Relaxed structures: Fd-3m LaRh2(100) on I4/mmm Sr2TiO4(001)

1 cell of LaRh2(100) on 2 of Sr2TiO4(001), with [01-1] along [1-10]; the film is strained by +1.8% and +1.8% in the plane and −2.4% along its normal. The learned potential PET-MAD placed the film on the substrate, for up to three pairs of terminations. DFT then relaxed up to 6 Å on each side of the interface, with the rest of the substrate held and the rest of the film rigid, and the same atoms of each slab alone.

The interface (7 La, 24 O, 14 Rh, 12 Sr and 6 Ti atoms), relaxed in r2SCAN+rVV10:
63
Lattice="3.8813 3.8813 0 -3.8813 3.8813 0 0 0 44.8" pbc="T T F"
O -0.007 3.88 6.97
O 3.875 3.88 6.97
Sr -1.936 1.946 7.136
Sr 1.946 1.946 7.136
Ti 0.002 0.004 8.91
O -0.003 1.942 8.922
O -1.944 3.883 8.923
Ti 0.002 3.885 8.91
O 1.937 3.882 8.923
O -0.003 5.823 8.922
Sr -1.939 1.944 10.768
Sr 1.942 1.944 10.768
O -0.005 3.882 10.923
O 3.876 3.882 10.923
O -1.941 1.941 13.236
O 1.941 1.941 13.236
Sr 0 0 13.395
Sr 0 3.881 13.395
Ti -1.941 1.941 15.225
O 0 1.941 15.225
Ti 1.941 1.941 15.225
O -1.941 3.881 15.225
O 1.941 3.881 15.225
O 0 5.822 15.225
Sr 0 0 17.056
Sr 0 3.881 17.056
O -1.941 1.941 17.215
O 1.941 1.941 17.215
O -0.003 0.007 19.518
O 0.049 3.834 19.526
Sr -1.921 1.924 19.682
Sr 1.94 1.943 19.682
Ti -3.86 3.864 21.492
O -1.905 3.868 21.472
Ti -0.003 3.888 21.453
O 0.011 5.79 21.471
O 0.02 1.939 21.568
O 1.946 3.87 21.566
Sr -1.902 1.908 23.36
Sr 1.888 2.001 23.356
O -3.759 3.76 23.398
O -0.033 3.922 23.64
Rh -3.648 3.663 25.414
La -0.359 4.247 25.959
Rh 0.355 1.603 27.146
Rh 2.289 3.538 27.144
La -2.521 2.532 28.03
Rh -1.572 5.465 28.932
Rh 0.35 3.542 28.995
La -0.614 0.628 29.929
Rh -1.601 3.562 30.833
Rh 0.341 5.503 30.831
La 1.311 2.592 31.762
Rh -1.599 1.622 32.694
Rh -3.542 3.562 32.694
La -0.703 4.462 33.632
Rh 0.344 1.625 34.572
Rh 2.328 3.608 34.624
La 1.18 6.355 35.485
Rh 0.315 3.545 36.344
Rh -1.619 5.465 36.349
La -0.492 0.813 37.563
Rh -1.818 3.294 37.859

The strained slab of Fd-3m LaRh2(100) alone (7 La and 14 Rh atoms), relaxed in r2SCAN+rVV10:
21
Lattice="3.8813 3.8813 0 -3.8813 3.8813 0 0 0 25.6" pbc="T T F"
Rh 0.472 6.97 6.699
La -0.633 4.742 6.974
Rh 0.424 1.514 8.201
Rh 2.326 3.547 8.26
La -2.355 2.466 9.118
Rh 0.349 3.558 9.968
Rh -1.55 5.468 10.015
La -0.522 0.549 10.946
Rh -1.551 3.517 11.888
Rh 0.39 5.458 11.886
La 1.36 2.547 12.817
Rh -1.55 1.577 13.748
Rh -3.492 3.517 13.749
La -0.654 4.417 14.687
Rh 0.393 1.58 15.627
Rh 2.378 3.563 15.679
La 1.23 6.31 16.54
Rh 0.364 3.5 17.399
Rh -1.569 5.42 17.404
La -0.442 0.768 18.618
Rh -1.768 3.249 18.914

The interface (7 La, 24 O, 14 Rh, 12 Sr and 6 Ti atoms), relaxed in r2SCAN+rVV10:
63
Lattice="3.8813 3.8813 0 -3.8813 3.8813 0 0 0 44.8" pbc="T T F"
O -0.007 3.88 7.139
O 3.875 3.88 7.139
Sr -1.936 1.946 7.306
Sr 1.946 1.946 7.306
Ti 0.002 0.004 9.079
O -0.003 1.942 9.091
O -1.944 3.883 9.093
Ti 0.002 3.885 9.079
O 1.937 3.882 9.093
O -0.003 5.823 9.091
Sr -1.939 1.944 10.938
Sr 1.942 1.944 10.938
O -0.005 3.882 11.092
O 3.876 3.882 11.092
O -1.941 1.941 13.405
O 1.941 1.941 13.405
Sr 0 0 13.564
Sr 0 3.881 13.564
Ti -1.941 1.941 15.395
O 0 1.941 15.395
Ti 1.941 1.941 15.395
O -1.941 3.881 15.395
O 1.941 3.881 15.395
O 0 5.822 15.395
Sr 0 0 17.226
Sr 0 3.881 17.226
O -1.941 1.941 17.385
O 1.941 1.941 17.385
O 0.039 3.919 19.692
O -0.017 7.742 19.687
Sr -1.931 5.829 19.84
Sr 1.929 5.809 19.852
O 0.001 1.957 21.623
O -1.922 3.877 21.625
Ti -0.017 3.862 21.645
Ti -3.878 3.882 21.669
O 1.938 3.895 21.721
O 0.015 5.817 21.722
Sr -1.946 5.814 23.419
O 0.105 0.105 23.59
Sr 1.883 5.761 23.557
O -0.054 3.821 23.752
Rh -3.63 4.125 25.652
La -0.253 3.622 26.198
Rh -1.649 6.105 26.264
Rh 2.518 4.535 27.597
Rh 0.663 6.391 27.596
La -2.419 5.336 28.601
Rh -1.354 2.519 29.472
Rh 0.589 4.462 29.485
La -0.432 7.322 30.418
Rh 0.578 2.51 31.346
Rh -1.365 4.449 31.347
La 1.547 5.419 32.277
Rh -3.311 4.445 33.221
Rh -1.361 6.392 33.219
La -0.397 3.483 34.09
Rh 2.514 4.447 35.106
Rh 0.577 6.385 35.106
La -2.342 5.415 35.885
Rh -1.309 2.56 36.859
Rh 0.516 4.389 36.859
La 3.475 3.48 37.694

The strained slab of Fd-3m LaRh2(100) alone (7 La and 14 Rh atoms), relaxed in r2SCAN+rVV10:
21
Lattice="3.8813 3.8813 0 -3.8813 3.8813 0 0 0 25.6" pbc="T T F"
Rh -3.281 4.468 6.938
Rh -1.366 6.383 6.938
La -0.388 3.488 7.296
Rh 2.492 4.49 8.616
Rh 0.622 6.361 8.616
La -2.326 5.428 9.456
Rh -1.312 2.558 10.388
Rh 0.543 4.414 10.389
La -0.384 7.367 11.323
Rh 0.588 2.516 12.306
Rh -1.355 4.456 12.307
La 1.557 5.426 13.237
Rh -3.301 4.452 14.18
Rh -1.351 6.398 14.178
La -0.387 3.489 15.05
Rh 2.524 4.453 16.065
Rh 0.587 6.391 16.065
La -2.332 5.421 16.844
Rh -1.299 2.567 17.819
Rh 0.526 4.395 17.818
La 3.485 3.487 18.654

The interface (7 La, 24 O, 14 Rh, 12 Sr and 6 Ti atoms), relaxed in r2SCAN+rVV10:
63
Lattice="3.8813 3.8813 0 -3.8813 3.8813 0 0 0 44.8" pbc="T T F"
O -0.007 3.88 7.031
O 3.875 3.88 7.031
Sr -1.936 1.946 7.197
Sr 1.946 1.946 7.197
Ti 0.002 0.004 8.971
O -0.003 1.942 8.982
O -1.944 3.883 8.984
Ti 0.002 3.885 8.971
O 1.937 3.882 8.984
O -0.003 5.823 8.982
Sr -1.939 1.944 10.829
Sr 1.942 1.944 10.829
O -0.005 3.882 10.984
O 3.876 3.882 10.984
O -1.941 1.941 13.297
O 1.941 1.941 13.297
Sr 0 0 13.456
Sr 0 3.881 13.456
Ti -1.941 1.941 15.286
O 0 1.941 15.286
Ti 1.941 1.941 15.286
O -1.941 3.881 15.286
O 1.941 3.881 15.286
O 0 5.822 15.286
Sr 0 0 17.117
Sr 0 3.881 17.117
O -1.941 1.941 17.276
O 1.941 1.941 17.276
O 0.022 3.855 19.564
O 3.844 3.915 19.581
Sr 1.93 1.948 19.735
Sr 1.952 5.807 19.741
O -1.965 3.882 21.529
O 0 5.841 21.528
Ti 0.016 7.741 21.499
O -0.004 1.92 21.63
Ti -0.005 3.881 21.614
O 1.957 3.875 21.629
Sr 1.925 1.946 23.4
O -0.089 3.967 23.447
Sr 1.992 5.765 23.449
O 0.062 7.692 23.667
La 0.151 7.588 26.002
Rh -0.322 2.334 26.902
Rh 1.518 4.164 26.899
La -1.267 5.117 27.931
Rh 1.503 6.22 28.683
Rh 3.422 4.303 28.829
La 0.623 3.219 29.758
Rh -2.326 4.232 30.602
Rh -0.392 6.168 30.6
La 2.509 5.215 31.55
Rh 1.538 2.303 32.482
Rh -0.401 4.245 32.481
La 0.565 7.151 33.47
Rh -0.375 2.332 34.379
Rh 1.512 4.217 34.376
La -1.379 5.215 35.313
Rh 3.432 4.292 36.205
Rh 1.592 6.129 36.21
La 0.569 3.283 37.472
Rh -2.307 4.275 37.847
Rh -0.43 6.153 37.849

The strained slab of Fd-3m LaRh2(100) alone (7 La and 14 Rh atoms), relaxed in r2SCAN+rVV10:
21
Lattice="3.8813 3.8813 0 -3.8813 3.8813 0 0 0 25.6" pbc="T T F"
La 3.794 3.905 6.766
Rh -0.342 2.319 7.819
Rh 1.499 4.158 7.822
La -1.323 5.141 8.805
Rh 1.491 6.211 9.599
Rh 3.432 4.269 9.703
La 0.591 3.231 10.67
Rh -2.346 4.233 11.501
Rh -0.414 6.168 11.499
La 2.492 5.212 12.457
Rh 1.522 2.3 13.389
Rh -0.418 4.242 13.388
La 0.548 7.148 14.377
Rh -0.391 2.33 15.286
Rh 1.496 4.214 15.283
La -1.396 5.213 16.22
Rh 3.415 4.289 17.112
Rh 1.575 6.126 17.117
La 0.553 3.28 18.379
Rh -2.324 4.272 18.754
Rh -0.447 6.15 18.756
